Relaxed point defects in GeAsSe (Pnna)

Each is one defect in a periodic cell, named by the atoms that it adds and removes. Nearby atoms may have rearranged, and its site needn't be the most stable one. Unless it was free, the lattice is the bulk crystal's, which may come from another functional.

One Ge vacancy (As16Ge15Se16, charge +2), loosely relaxed in r2SCAN+rVV10:
47
Lattice="10.1708 0 0 0 10.188 0 0 0 11.9067" pbc="T T T"
As 4.751 4.643 0.907
Se 5.202 8.849 1.172
Se 7.225 1.571 1.261
As 8.347 6.044 1.264
As 2.863 6.154 1.303
As 9.863 4.114 1.435
Se 0.613 9.002 1.388
Ge 6.455 5.297 2.684
Ge 6.306 0.013 2.763
Se 2.988 1.926 2.757
Ge 3.954 7.712 2.835
Ge 9.297 7.749 2.818
Ge 8.614 2.574 2.909
Ge 1.354 5.088 2.941
Ge 1.301 0.045 3.296
Se 7.09 3.698 4.335
Se 5.513 6.723 4.319
As 7.988 9.245 4.343
As 4.545 0.85 4.403
Se 2.28 3.459 4.431
Se 0.46 6.642 4.503
As 9.572 0.978 4.562
As 2.991 9.059 4.65
Se 9.737 3.517 7.189
Se 3.085 6.586 7.336
Se 4.776 3.452 7.38
Se 7.604 6.529 7.431
As 0.393 9.262 7.424
As 2.116 0.869 7.466
As 7.136 0.753 7.559
As 5.405 9.178 7.642
Ge 8.836 5.025 8.758
Ge 1.512 7.586 8.831
Ge 0.95 2.522 8.856
Ge 3.75 4.936 8.887
Ge 6.113 2.402 9.048
Ge 8.897 10.085 9.073
Ge 3.713 10.187 9.138
Ge 6.504 7.64 9.228
As 0.336 5.999 10.271
As 1.967 4.164 10.38
Se 9.717 1.577 10.53
As 7.366 3.975 10.463
As 5.531 5.639 10.527
Se 2.778 8.585 10.574
Se 4.594 1.553 10.675
Se 8.086 8.575 10.707

One Ge vacancy (As16Ge15Se16, charge +4), loosely relaxed in r2SCAN+rVV10:
47
Lattice="10.1708 0 0 0 10.188 0 0 0 11.9067" pbc="T T T"
As 4.676 4.752 0.688
As 8.451 6.043 1.123
As 2.828 6.267 1.232
Se 5.211 8.962 1.331
As 9.909 4.072 1.359
Se 0.575 9.083 1.388
Se 6.802 1.896 1.884
Ge 6.4 5.46 2.355
Ge 9.326 7.719 2.776
Se 3.032 1.773 2.924
Ge 1.428 5.059 2.86
Ge 3.938 7.669 2.885
Ge 8.943 2.534 3.022
Ge 6.196 10.055 3.178
Ge 1.32 10.144 3.367
Se 6.752 3.417 3.775
Se 5.586 6.595 4.258
Se 2.271 3.454 4.429
Se 0.451 6.551 4.443
As 8.073 9.106 4.472
As 9.623 0.865 4.738
As 4.398 0.631 4.763
As 2.846 8.832 4.767
Se 9.755 3.543 7.199
Se 4.753 3.395 7.34
Se 3.087 6.574 7.264
Se 7.636 6.56 7.355
As 7.217 0.814 7.506
As 2.139 0.947 7.533
As 0.446 9.32 7.465
As 5.43 9.304 7.563
Ge 8.864 5.092 8.727
Ge 3.729 4.924 8.801
Ge 1.592 7.618 8.807
Ge 0.917 2.556 8.914
Ge 6.166 2.435 9.002
Ge 6.496 7.695 9.097
Ge 8.905 10.109 9.077
Ge 3.773 0.054 9.151
As 0.364 6.067 10.236
As 7.369 4.044 10.41
As 1.978 4.218 10.368
As 5.52 5.688 10.364
Se 2.897 8.574 10.549
Se 9.667 1.597 10.565
Se 4.724 1.565 10.685
Se 8.018 8.588 10.661

One Ge vacancy (As16Ge15Se16, charge -2), loosely relaxed in r2SCAN+rVV10:
47
Lattice="10.1708 0 0 0 10.188 0 0 0 11.9067" pbc="T T T"
Se 1.856 1.854 1.107
Se 7.45 1.489 1.233
Se 5.479 8.569 1.305
Se 0.547 8.459 1.367
As 9.857 4.205 1.566
As 8.051 5.915 1.584
As 3.125 5.561 1.788
As 4.671 3.631 2.011
Ge 1.304 0.204 2.596
Ge 6.329 0.078 2.779
Ge 8.774 2.502 2.93
Ge 4.055 7.624 2.993
Ge 9.188 7.598 2.986
Ge 6.37 4.989 3.196
Ge 1.325 4.803 3.334
As 4.61 1.504 4.007
As 3.099 9.705 4.169
As 8.02 9.296 4.344
As 9.825 0.827 4.36
Se 7.486 3.511 4.672
Se 0.365 6.554 4.668
Se 5.54 6.693 4.655
Se 2.012 3.139 4.776
Se 9.865 3.622 7.247
Se 4.687 3.521 7.279
Se 2.872 6.701 7.269
Se 7.945 6.676 7.277
As 7.143 0.906 7.444
As 0.413 9.348 7.445
As 2.146 0.938 7.52
As 5.41 9.319 7.473
Ge 3.769 5.113 8.772
Ge 8.855 5.095 8.783
Ge 1.018 2.606 8.943
Ge 1.46 7.679 8.927
Ge 6.539 7.667 8.924
Ge 8.857 0.047 8.994
Ge 6.101 2.568 8.956
Ge 3.786 0.034 9.132
As 2.093 4.279 10.409
As 7.168 4.259 10.406
As 0.352 6.019 10.363
As 5.431 6.001 10.375
Se 9.693 1.635 10.52
Se 7.976 8.67 10.536
Se 4.68 1.629 10.63
Se 2.88 8.616 10.602

One Ge vacancy (As16Ge15Se16, charge -4), loosely relaxed in r2SCAN+rVV10:
47
Lattice="10.1708 0 0 0 10.188 0 0 0 11.9067" pbc="T T T"
Se 2.016 1.831 1.142
Se 0.565 8.637 1.31
Se 5.364 8.624 1.442
Se 7.14 1.533 1.515
As 9.796 4.165 1.504
As 8.102 5.973 1.534
As 3.122 5.687 1.668
As 4.647 3.875 2.093
Ge 1.413 0.25 2.676
Ge 9.305 7.61 2.911
Ge 8.7 2.553 2.991
Ge 6.378 5.109 3.121
Ge 3.984 7.544 3.076
Ge 6.307 10.105 3.066
Ge 1.357 4.797 3.183
As 9.882 0.923 4.375
As 8.194 9.233 4.373
As 2.867 9.318 4.4
Se 0.416 6.53 4.585
As 4.635 0.781 4.705
Se 1.966 3.161 4.694
Se 7.517 3.706 4.696
Se 5.564 6.749 4.688
As 5.488 9.528 6.965
Se 4.691 3.549 7.227
Se 2.856 6.611 7.204
Se 9.861 3.681 7.28
As 2.01 0.965 7.392
As 7.282 0.988 7.395
Se 7.881 6.717 7.382
As 0.34 9.314 7.426
Ge 3.845 0.052 8.764
Ge 3.803 5.108 8.787
Ge 8.822 5.13 8.837
Ge 1.471 7.65 8.841
Ge 0.997 2.599 8.946
Ge 6.14 2.601 8.874
Ge 6.377 7.805 8.975
Ge 8.833 10.172 9.048
Se 3.002 8.663 10.35
Se 4.684 1.55 10.429
As 7.157 4.211 10.441
As 2.097 4.273 10.402
As 5.449 5.945 10.411
As 0.379 6.051 10.37
Se 9.719 1.585 10.547
Se 8.056 8.59 10.612

One Ge vacancy (As16Ge15Se16, charge +1, atomic moments summing to 0.5 μB), loosely relaxed in r2SCAN+rVV10:
47
Lattice="10.1708 0 0 0 10.188 0 0 0 11.9067" pbc="T T T"
As 4.746 4.271 1.325
Se 5.252 8.734 1.281
Se 0.562 8.867 1.346
Se 7.152 1.556 1.382
As 9.806 4.083 1.424
As 2.995 5.944 1.411
As 8.195 5.944 1.357
Se 2.969 1.817 2.794
Ge 9.243 7.666 2.822
Ge 1.31 5.022 2.944
Ge 6.408 5.138 2.936
Ge 3.991 7.576 2.932
Ge 6.281 10.143 2.878
Ge 8.64 2.529 2.962
Ge 1.295 10.111 3.237
Se 2.146 3.332 4.433
As 8.016 9.193 4.387
As 4.484 0.719 4.522
As 9.628 0.892 4.541
Se 0.43 6.584 4.505
Se 5.523 6.673 4.499
Se 7.287 3.641 4.556
As 2.906 8.94 4.667
Se 9.788 3.523 7.24
Se 2.91 6.615 7.218
Se 7.927 6.675 7.193
Se 4.689 3.5 7.273
As 5.473 9.392 7.434
As 2.107 0.944 7.488
As 7.228 0.951 7.482
As 0.388 9.342 7.456
Ge 8.858 5.129 8.706
Ge 3.765 5.066 8.778
Ge 1.501 7.651 8.835
Ge 6.527 7.66 8.85
Ge 0.988 2.576 8.948
Ge 6.105 2.571 8.949
Ge 3.79 0.047 9.051
Ge 8.879 0.009 9.072
As 7.201 4.274 10.341
As 0.343 6.049 10.283
As 5.447 5.991 10.33
As 2.044 4.276 10.376
Se 2.924 8.588 10.498
Se 7.915 8.623 10.53
Se 4.664 1.607 10.593
Se 9.748 1.598 10.594

One Ge vacancy (As16Ge15Se16, charge -1, atomic moments summing to 0.6 μB), loosely relaxed in r2SCAN+rVV10:
47
Lattice="10.1708 0 0 0 10.188 0 0 0 11.9067" pbc="T T T"
Se 7.44 1.479 1.212
Se 5.441 8.568 1.296
Se 0.51 8.505 1.403
Se 1.789 1.921 1.471
As 9.734 4.255 1.507
As 7.97 5.967 1.562
As 3.137 5.591 1.746
As 4.699 3.654 2.01
Ge 6.336 0.057 2.738
Ge 1.243 0.1 2.82
Ge 8.745 2.508 2.921
Ge 4.04 7.622 2.999
Ge 9.133 7.602 2.994
Ge 1.232 4.922 3.195
Ge 6.359 5.009 3.214
As 4.683 1.448 3.988
As 3.146 9.648 4.262
As 9.701 0.825 4.439
As 7.94 9.268 4.361
Se 1.867 3.073 4.459
Se 7.455 3.51 4.672
Se 0.331 6.558 4.67
Se 5.512 6.691 4.665
Se 4.718 3.535 7.247
Se 2.903 6.727 7.246
Se 9.856 3.541 7.253
Se 7.975 6.682 7.259
As 0.421 9.347 7.446
As 2.174 0.92 7.486
As 7.205 0.913 7.507
As 5.469 9.326 7.477
Ge 3.806 5.129 8.736
Ge 8.893 5.096 8.745
Ge 1.075 2.583 8.936
Ge 6.107 2.58 8.946
Ge 1.483 7.68 8.909
Ge 6.59 7.675 8.928
Ge 3.816 0.026 9.106
Ge 8.925 0.045 9.062
As 0.384 6.008 10.333
As 5.47 5.996 10.348
As 2.135 4.285 10.369
As 7.206 4.26 10.37
Se 4.673 1.641 10.61
Se 9.826 1.614 10.582
Se 2.9 8.617 10.584
Se 8.025 8.647 10.564

One Ge vacancy (As16Ge15Se16, charge -3, atomic moments summing to 0.5 μB), loosely relaxed in r2SCAN+rVV10:
47
Lattice="10.1708 0 0 0 10.188 0 0 0 11.9067" pbc="T T T"
Se 1.899 1.804 1.133
Se 7.362 1.495 1.332
Se 0.478 8.525 1.303
Se 5.472 8.547 1.333
As 9.865 4.171 1.581
As 8.081 5.905 1.579
As 3.086 5.705 1.711
As 4.648 3.848 1.964
Ge 1.355 0.156 2.624
Ge 6.313 0.001 2.871
Ge 8.758 2.499 2.974
Ge 4.046 7.6 3.009
Ge 9.215 7.596 2.952
Ge 6.366 5.039 3.172
Ge 1.369 4.838 3.3
As 4.62 1.131 4.214
As 8.074 9.256 4.348
As 3.008 9.469 4.281
As 9.85 0.823 4.37
Se 0.394 6.584 4.632
Se 7.461 3.557 4.675
Se 5.539 6.714 4.669
Se 2.026 3.19 4.763
Se 9.933 3.678 7.205
Se 4.655 3.521 7.264
Se 2.87 6.696 7.267
Se 7.964 6.698 7.291
As 7.152 0.919 7.408
As 5.422 9.336 7.401
As 0.407 9.353 7.449
As 2.143 0.941 7.495
Ge 3.774 5.118 8.778
Ge 8.861 5.084 8.776
Ge 1.027 2.619 8.924
Ge 6.096 2.575 8.925
Ge 1.458 7.68 8.925
Ge 6.525 7.695 8.912
Ge 8.844 0.063 8.99
Ge 3.801 0.036 9.085
As 2.093 4.287 10.412
As 7.161 4.251 10.398
As 0.346 6.025 10.369
As 5.442 6.004 10.37
Se 9.679 1.673 10.5
Se 7.964 8.691 10.542
Se 4.681 1.629 10.603
Se 2.896 8.632 10.577

One As vacancy (As15Ge16Se16, charge +1), loosely relaxed in r2SCAN+rVV10:
47
Lattice="10.1708 0 0 0 10.188 0 0 0 11.9067" pbc="T T T"
Se 7.319 1.549 1.3
Se 0.414 8.533 1.335
Se 5.448 8.574 1.275
Se 2.132 1.595 1.36
As 8.103 5.901 1.549
As 4.697 4.173 1.553
As 9.839 4.176 1.606
As 2.956 5.906 1.564
Ge 1.275 10.149 2.831
Ge 6.364 10.153 2.773
Ge 3.612 2.506 2.993
Ge 8.705 2.491 2.993
Ge 4.054 7.616 2.953
Ge 9.146 7.599 2.985
Ge 6.388 5.062 3.114
Ge 1.311 5.068 3.218
As 4.714 0.836 4.412
As 9.764 0.809 4.446
As 2.957 9.271 4.41
As 8.001 9.253 4.395
Se 7.234 3.451 4.613
Se 5.511 6.671 4.595
Se 2.283 3.509 4.699
Se 0.383 6.675 4.679
Se 9.781 3.511 7.015
Se 3.179 6.85 7.105
Se 7.99 6.804 7.276
Se 4.762 3.458 7.351
As 2.125 0.888 7.565
As 7.247 0.892 7.648
As 0.414 9.272 7.564
As 5.5 9.317 7.596
Ge 8.284 4.766 8.224
Ge 3.895 5.217 8.677
Ge 1.591 7.352 8.839
Ge 1.019 2.796 8.884
Ge 6.047 2.454 9.11
Ge 6.631 7.726 9.089
Ge 8.987 0.051 9.199
Ge 3.752 10.127 9.199
As 1.82 4.943 10.033
As 7.257 4.248 10.359
As 5.5 5.988 10.394
Se 9.799 1.83 10.572
Se 2.887 8.409 10.595
Se 4.546 1.587 10.726
Se 8.142 8.606 10.693

One As vacancy (As15Ge16Se16, charge +3), loosely relaxed in r2SCAN+rVV10:
47
Lattice="10.1708 0 0 0 10.188 0 0 0 11.9067" pbc="T T T"
Se 7.291 1.534 1.298
Se 0.35 8.54 1.337
Se 5.416 8.555 1.255
Se 2.07 1.597 1.407
As 2.921 5.878 1.542
As 4.693 4.176 1.616
As 9.797 4.166 1.609
As 8.042 5.877 1.605
Ge 6.325 10.14 2.759
Ge 4.007 7.585 2.931
Ge 1.24 10.117 2.853
Ge 3.577 2.5 3.016
Ge 8.66 2.499 2.999
Ge 9.109 7.584 2.993
Ge 1.281 5.051 3.208
Ge 6.355 5.057 3.211
As 4.676 0.809 4.395
As 9.697 0.788 4.435
As 2.931 9.227 4.403
As 7.94 9.226 4.394
Se 5.401 6.676 4.648
Se 7.246 3.435 4.67
Se 2.259 3.522 4.721
Se 0.366 6.665 4.667
Se 4.929 3.666 7.212
Se 10.071 3.743 7.234
Se 7.949 6.742 7.2
As 0.366 9.478 7.258
As 2.193 0.953 7.357
Se 2.574 6.374 7.378
As 7.212 0.959 7.544
As 5.501 9.375 7.568
Ge 8.463 4.884 8.424
Ge 1.595 7.97 8.733
Ge 3.969 5.088 8.821
Ge 1.126 2.513 8.915
Ge 6.155 2.661 8.968
Ge 6.651 7.726 9
Ge 3.732 0.052 9.079
Ge 8.947 0.056 9.054
As 2.667 3.713 10.424
As 5.507 6.116 10.439
Se 9.793 1.694 10.532
As 7.263 4.347 10.484
Se 4.361 1.927 10.602
Se 2.873 8.612 10.612
Se 8.212 8.582 10.559

One As vacancy (As15Ge16Se16, charge -1), relaxed in r2SCAN+rVV10:
47
Lattice="10.1708 0 0 0 10.188 0 0 0 11.9067" pbc="T T T"
Se 2.171 1.586 1.314
Se 7.255 1.583 1.317
Se 0.373 8.552 1.305
Se 5.462 8.574 1.281
As 4.688 4.184 1.544
As 2.95 5.92 1.533
As 8.057 5.928 1.529
As 9.794 4.202 1.568
Ge 1.257 10.169 2.787
Ge 6.345 10.167 2.792
Ge 4.037 7.624 2.94
Ge 3.588 2.526 2.988
Ge 8.676 2.523 2.986
Ge 9.121 7.613 2.974
Ge 6.365 5.074 3.126
Ge 1.281 5.087 3.173
As 4.674 0.846 4.418
As 9.764 0.842 4.42
As 2.92 9.277 4.387
As 8.005 9.279 4.399
Se 7.256 3.506 4.641
Se 5.461 6.673 4.605
Se 2.186 3.49 4.657
Se 0.366 6.679 4.657
Se 9.655 3.271 7.163
Se 3.063 6.955 7.165
Se 4.608 3.547 7.348
Se 8.114 6.655 7.363
As 2.173 0.899 7.532
As 0.409 9.372 7.504
As 7.222 0.927 7.582
As 5.518 9.306 7.572
Ge 9.066 4.948 8.747
Ge 3.638 5.257 8.724
Ge 1.077 2.682 8.901
Ge 1.456 7.556 8.877
Ge 6.065 2.591 8.99
Ge 6.653 7.631 8.981
Ge 8.944 0.058 9.145
Ge 3.788 10.163 9.152
As 1.259 5.106 9.952
As 7.217 4.271 10.374
As 5.451 5.978 10.352
Se 4.649 1.615 10.648
Se 9.838 1.682 10.612
Se 2.855 8.56 10.604
Se 8.07 8.61 10.636

One As vacancy (As15Ge16Se16, charge -3), loosely relaxed in r2SCAN+rVV10:
47
Lattice="10.1708 0 0 0 10.188 0 0 0 11.9067" pbc="T T T"
Se 2.119 1.559 1.315
Se 7.27 1.552 1.298
Se 0.326 8.556 1.319
Se 5.516 8.57 1.255
As 2.973 5.886 1.422
As 4.695 4.132 1.457
As 9.803 4.193 1.517
As 8.069 5.923 1.488
Ge 1.245 10.143 2.819
Ge 6.372 10.15 2.796
Ge 3.576 2.51 2.947
Ge 4.058 7.586 2.869
Ge 8.704 2.505 2.957
Ge 9.108 7.587 3.002
Ge 6.355 5.046 3.052
Ge 1.306 5.086 3.1
As 4.676 0.845 4.39
As 2.964 9.244 4.356
As 8.015 9.277 4.441
As 9.77 0.848 4.466
Se 2.218 3.524 4.628
Se 7.271 3.506 4.59
Se 0.405 6.647 4.641
Se 5.458 6.633 4.559
Se 7.76 6.453 7.137
Se 9.689 3.46 7.334
Se 3.001 6.755 7.308
As 0.571 9.461 7.396
Se 4.697 3.484 7.465
As 5.481 9.382 7.528
As 7.226 0.989 7.561
As 2.234 1.069 7.574
Ge 6.554 7.587 8.798
Ge 3.681 5.109 8.898
Ge 9.206 5.355 8.902
Ge 1.255 7.481 8.932
Ge 9.005 0.015 8.975
Ge 1.05 2.697 9.015
Ge 6.177 2.606 9.128
Ge 3.796 0.011 9.168
As 1.895 4.482 10.396
As 5.43 6.043 10.381
Se 8.122 8.496 10.389
As 7.195 4.384 10.477
Se 9.833 1.544 10.605
Se 2.786 8.613 10.57
Se 4.848 1.449 10.748

One As vacancy (As15Ge16Se16, charge +2, atomic moments summing to 0.6 μB), loosely relaxed in r2SCAN+rVV10:
47
Lattice="10.1708 0 0 0 10.188 0 0 0 11.9067" pbc="T T T"
Se 7.273 1.555 1.283
Se 0.35 8.557 1.309
Se 5.459 8.556 1.276
Se 2.11 1.589 1.359
As 2.961 5.899 1.544
As 4.718 4.177 1.601
As 9.815 4.208 1.566
As 8.053 5.913 1.573
Ge 1.26 10.131 2.822
Ge 6.345 10.16 2.771
Ge 8.701 2.509 2.945
Ge 4.038 7.607 2.939
Ge 3.588 2.504 2.991
Ge 9.118 7.611 2.98
Ge 1.293 5.078 3.184
Ge 6.383 5.069 3.192
As 4.689 0.833 4.4
As 9.753 0.843 4.414
As 2.943 9.252 4.392
As 7.992 9.282 4.389
Se 7.33 3.468 4.641
Se 5.427 6.67 4.648
Se 2.247 3.52 4.68
Se 0.379 6.687 4.651
Se 4.939 3.689 7.143
Se 7.932 6.757 7.242
Se 10.134 3.827 7.295
As 2.076 0.837 7.376
Se 2.724 6.564 7.399
As 0.337 9.291 7.44
As 7.2 0.902 7.529
As 5.443 9.336 7.543
Ge 8.639 5.024 8.559
Ge 3.947 5.082 8.752
Ge 1.112 2.464 8.918
Ge 6.162 2.666 8.862
Ge 1.334 7.645 9.03
Ge 6.578 7.724 9.013
Ge 8.903 0.033 9.088
Ge 3.655 10.168 9.056
As 2.685 3.669 10.366
As 5.486 6.052 10.41
Se 9.741 1.71 10.538
Se 4.403 1.897 10.519
As 7.249 4.3 10.458
Se 8.039 8.657 10.626
Se 2.823 8.648 10.654

One As vacancy (As15Ge16Se16, charge -2, atomic moments summing to 0.6 μB), loosely relaxed in r2SCAN+rVV10:
47
Lattice="10.1708 0 0 0 10.188 0 0 0 11.9067" pbc="T T T"
Se 2.164 1.583 1.323
Se 7.247 1.594 1.293
Se 0.367 8.563 1.318
Se 5.474 8.571 1.283
As 4.669 4.186 1.529
As 9.812 4.207 1.537
As 2.931 5.93 1.531
As 8.062 5.929 1.516
Ge 1.262 10.167 2.808
Ge 6.356 10.177 2.784
Ge 4.045 7.618 2.94
Ge 3.576 2.536 2.995
Ge 8.681 2.532 2.961
Ge 9.111 7.617 2.98
Ge 6.357 5.077 3.104
Ge 1.27 5.09 3.173
As 4.676 0.845 4.41
As 9.741 0.835 4.417
As 2.936 9.269 4.395
As 7.987 9.271 4.42
Se 7.262 3.515 4.62
Se 5.466 6.665 4.61
Se 2.178 3.504 4.671
Se 0.354 6.681 4.665
Se 9.613 3.281 7.214
Se 3.095 6.961 7.218
Se 4.683 3.575 7.319
Se 8.039 6.606 7.322
As 2.18 0.915 7.523
As 0.43 9.392 7.48
As 7.209 0.934 7.592
As 5.506 9.313 7.588
Ge 9.081 5.002 8.818
Ge 3.652 5.213 8.755
Ge 1.092 2.687 8.898
Ge 1.4 7.532 8.896
Ge 6.07 2.607 9.002
Ge 6.649 7.619 8.965
Ge 8.953 0.056 9.123
Ge 3.774 10.167 9.16
As 1.329 5.038 9.901
As 7.192 4.273 10.402
As 5.453 5.984 10.351
Se 9.882 1.651 10.601
Se 2.811 8.584 10.6
Se 8.092 8.591 10.603
Se 4.67 1.602 10.652

One Se vacancy (As16Ge16Se15, charge -2), relaxed in r2SCAN+rVV10:
47
Lattice="10.1708 0 0 0 10.188 0 0 0 11.9067" pbc="T T T"
Se 5.449 8.625 1.21
Se 2.078 1.513 1.312
Se 7.344 1.533 1.279
As 2.987 5.872 1.449
As 4.702 4.144 1.49
As 9.837 4.153 1.526
Se 0.415 8.327 1.625
As 8.189 6.014 1.722
Ge 4.046 7.602 2.836
Ge 6.409 10.138 2.764
Ge 1.248 10.117 2.877
Ge 8.739 2.506 2.956
Ge 3.504 2.551 2.951
Ge 6.392 5.044 3.056
Ge 1.197 5.306 3.155
Ge 9.476 7.226 3.601
As 4.688 0.852 4.31
As 9.697 0.797 4.438
As 2.997 9.246 4.369
As 7.971 9.222 4.358
Se 5.437 6.636 4.536
Se 7.259 3.458 4.588
Se 2.157 3.607 4.578
Se 2.832 6.69 7.23
Se 7.989 6.68 7.206
Se 4.698 3.539 7.276
Se 9.795 3.55 7.264
As 2.156 0.956 7.479
As 7.219 0.97 7.46
As 0.415 9.38 7.464
As 5.491 9.381 7.46
Ge 3.773 5.14 8.752
Ge 8.871 5.131 8.759
Ge 1.035 2.597 8.947
Ge 1.465 7.687 8.916
Ge 6.588 7.684 8.875
Ge 6.112 2.596 8.961
Ge 3.805 0.036 9.09
Ge 8.881 0.056 9.061
As 5.442 6.055 10.334
As 2.092 4.306 10.378
As 7.182 4.31 10.388
As 0.345 6.039 10.366
Se 8.02 8.618 10.545
Se 4.678 1.629 10.61
Se 9.761 1.648 10.59
Se 2.884 8.63 10.584

One Se vacancy (As16Ge16Se15, charge -4), relaxed in r2SCAN+rVV10:
47
Lattice="10.1708 0 0 0 10.188 0 0 0 11.9067" pbc="T T T"
As 9.716 4.25 1.187
Se 7.295 1.522 1.29
Se 5.447 8.676 1.28
Se 2.023 1.453 1.405
As 3.036 5.913 1.378
As 4.671 4.113 1.49
As 8.106 6.118 1.622
Se 0.383 8.431 1.671
Ge 6.427 10.178 2.847
Ge 8.907 2.487 2.882
Ge 1.097 5.32 2.863
Ge 4.047 7.609 2.864
Ge 3.45 2.558 2.975
Ge 6.419 5.02 2.996
Ge 1.191 10.129 3.073
Ge 9.455 7.191 3.561
As 4.68 0.913 4.366
Se 1.996 3.704 4.445
As 3.039 9.245 4.434
As 7.95 9.164 4.436
Se 7.317 3.475 4.517
Se 5.415 6.557 4.516
As 9.634 0.747 4.681
As 0.475 9.483 7.147
Se 4.701 3.633 7.309
Se 8.11 6.613 7.317
Se 2.678 6.698 7.337
As 2.22 0.993 7.424
As 7.175 0.996 7.398
Se 9.818 3.599 7.367
As 5.508 9.337 7.397
Ge 8.965 0.042 8.827
Ge 3.711 5.193 8.806
Ge 6.627 7.687 8.848
Ge 1.107 2.561 8.944
Ge 6.113 2.614 8.946
Ge 8.949 5.106 8.995
Ge 3.823 10.172 9.038
Ge 1.224 7.758 9.074
As 5.444 6.114 10.336
Se 8.095 8.672 10.433
Se 9.813 1.525 10.496
As 2.2 4.144 10.464
As 7.112 4.292 10.453
Se 4.722 1.576 10.568
Se 3.026 8.597 10.582
As 0.428 5.808 10.693

One Se vacancy (As16Ge16Se15, charge -1, atomic moments summing to 0.6 μB), loosely relaxed in r2SCAN+rVV10:
47
Lattice="10.1708 0 0 0 10.188 0 0 0 11.9067" pbc="T T T"
Se 7.313 1.498 1.304
Se 2.15 1.557 1.329
Se 5.473 8.572 1.277
As 4.656 4.189 1.546
As 2.922 5.911 1.538
Se 0.433 8.437 1.452
As 9.814 4.141 1.551
As 8.124 5.938 1.605
Ge 1.278 10.146 2.831
Ge 6.43 10.097 2.816
Ge 4.043 7.605 2.91
Ge 8.705 2.484 2.963
Ge 3.528 2.567 3.01
Ge 6.374 5.054 3.092
Ge 1.13 5.289 3.201
Ge 9.446 7.283 3.275
As 4.686 0.834 4.371
As 9.744 0.796 4.418
As 8.069 9.167 4.406
As 2.964 9.255 4.39
Se 7.252 3.453 4.6
Se 2.119 3.608 4.62
Se 5.455 6.646 4.588
Se 2.848 6.716 7.221
Se 7.982 6.69 7.22
Se 4.695 3.531 7.26
Se 9.785 3.548 7.253
As 2.158 0.952 7.49
As 7.225 0.953 7.476
As 0.417 9.375 7.472
As 5.489 9.369 7.474
Ge 3.778 5.143 8.725
Ge 8.868 5.128 8.749
Ge 1.034 2.605 8.93
Ge 6.114 2.596 8.942
Ge 1.477 7.691 8.915
Ge 6.588 7.686 8.888
Ge 3.81 0.041 9.097
Ge 8.891 0.051 9.069
As 0.359 6.026 10.341
As 5.455 6.033 10.315
As 2.107 4.3 10.358
As 7.19 4.29 10.373
Se 4.698 1.633 10.602
Se 9.771 1.647 10.577
Se 2.892 8.637 10.583
Se 8.009 8.629 10.557

One interstitial Ge atom (As16Ge17Se16, charge +2), loosely relaxed in r2SCAN+rVV10:
49
Lattice="10.1708 0 0 0 10.188 0 0 0 11.9067" pbc="T T T"
Ge 3.835 0.015 0.554
Se 7.344 1.483 1.303
Se 0.281 8.64 1.273
Se 1.887 1.826 1.367
Se 5.755 8.31 1.363
As 4.731 4.192 1.532
As 2.95 5.878 1.486
As 9.788 4.169 1.601
As 8.034 5.939 1.603
Ge 1.155 0.021 2.794
Ge 6.467 10.104 2.822
Ge 4.047 7.517 2.938
Ge 8.648 2.531 3.019
Ge 3.582 2.595 2.983
Ge 9.158 7.606 3.006
Ge 1.291 5.072 3.17
Ge 6.353 5.069 3.191
As 2.919 9.262 4.248
As 4.668 0.816 4.275
As 9.735 0.871 4.469
As 8.051 9.24 4.481
Se 0.462 6.716 4.644
Se 7.189 3.434 4.666
Se 2.249 3.537 4.696
Se 5.378 6.621 4.682
Se 9.79 3.537 7.246
Se 7.96 6.664 7.226
Se 4.719 3.488 7.318
Se 2.924 6.743 7.307
As 2.095 0.927 7.419
As 5.543 9.351 7.42
As 7.269 0.94 7.511
As 0.383 9.323 7.493
Ge 8.883 5.117 8.743
Ge 3.803 5.111 8.785
Ge 3.811 0.041 8.92
Ge 1.026 2.583 8.91
Ge 6.226 2.628 8.941
Ge 1.409 7.622 8.906
Ge 6.574 7.654 8.887
Ge 8.901 0.015 9.109
As 2.096 4.266 10.362
As 7.236 4.295 10.427
As 0.353 5.989 10.386
As 5.477 6.001 10.35
Se 4.517 1.695 10.511
Se 3.097 8.575 10.5
Se 9.803 1.614 10.584
Se 7.973 8.606 10.563

One interstitial Ge atom (As16Ge17Se16, charge +4), loosely relaxed in r2SCAN+rVV10:
49
Lattice="10.1708 0 0 0 10.188 0 0 0 11.9067" pbc="T T T"
Ge 3.734 0.019 0.158
Se 0.47 8.576 1.318
Se 5.33 8.737 1.306
Se 2.247 1.528 1.402
Se 7.216 1.615 1.362
As 8.117 5.887 1.472
As 9.819 4.147 1.606
As 4.726 4.204 1.563
As 2.957 5.904 1.551
Ge 6.381 0.073 2.921
Ge 9.185 7.565 2.929
Ge 1.229 10.097 2.946
Ge 8.626 2.57 3.043
Ge 3.755 2.605 3.147
Ge 6.424 5.104 3.109
Ge 3.911 7.589 3.064
Ge 1.28 5.08 3.185
As 9.7 0.858 4.438
As 8.035 9.198 4.385
Se 5.592 6.819 4.524
As 2.914 9.274 4.537
As 4.703 0.85 4.551
Se 2.139 3.428 4.645
Se 7.239 3.569 4.7
Se 0.384 6.669 4.67
Se 7.953 6.647 7.246
As 2.007 0.917 7.35
Se 9.795 3.52 7.255
Se 4.633 3.425 7.367
Se 3.003 6.793 7.379
As 5.621 9.291 7.363
As 7.329 0.904 7.474
As 0.287 9.313 7.452
Ge 3.808 0.012 8.719
Ge 8.875 5.089 8.746
Ge 6.309 2.638 8.834
Ge 1.293 7.579 8.817
Ge 1.022 2.566 8.929
Ge 3.804 5.096 8.856
Ge 6.589 7.631 8.927
Ge 8.892 0.006 9.153
Se 4.436 1.666 10.396
As 7.229 4.244 10.419
As 2.075 4.262 10.399
As 0.337 5.983 10.387
As 5.498 5.972 10.394
Se 3.136 8.528 10.363
Se 9.843 1.577 10.622
Se 7.937 8.626 10.615
